Relaxed surfaces of VSe2 (P63/mmc)

Miller indices refer to the conventional cell with roughly a = 3.3 Å, c = 12.8 Å. A slab's termination, or an adsorbate's site, needn't be the most stable one. Unless it was free, the lattice is the bulk crystal's, which may come from another functional.

A (0001) slab (4 Se and 2 V atoms), relaxed in r2SCAN+rVV10:
6
Lattice="3.3338 0 0 -1.6669 2.8871 0 0 0 24.1467" pbc="T T F"
Se 0 1.925 7.28
V 1.667 0.962 8.862
Se 0 1.925 10.444
Se 1.667 0.962 13.702
V 0 1.925 15.285
Se 1.667 0.962 16.867
